Relaxed crystal structures

BiIn3O6 (R3), relaxed in r2SCAN:
{"group": "R3", "cell": {"a": 5.649, "c": 14.728}, "sites": [["Bi", "3a", 0, 0, 0], ["In", "3a", 0, 0, 0.2195], ["In", "3a", 0, 0, 0.5096], ["In", "3a", 0, 0, 0.7231], ["O", "9b", 0.4036, 0.0332, 0.9495], ["O", "9b", -0.0277, -0.3678, 0.452]]}

Sr2BiSbO6 (R-3), relaxed in r2SCAN:
{"group": "R-3", "cell": {"a": 6.005, "c": 14.216}, "sites": [["Bi", "3a", 0, 0, 0], ["Sb", "3b", 0, 0, 0.5], ["Sr", "6c", 0, 0, 0.2588], ["O", "18f", 0.0992, 0.3693, 0.0854]]}

CaBiSbO6 (P312), relaxed in r2SCAN:
{"group": "P312", "cell": {"a": 5.397, "c": 5.013}, "sites": [["Ca", "1a", 0, 0, 0], ["Bi", "1d", "1/3", "2/3", 0.5], ["Sb", "1f", "2/3", "1/3", 0.5], ["O", "6l", 0.3717, 0.015, 0.2775]]}
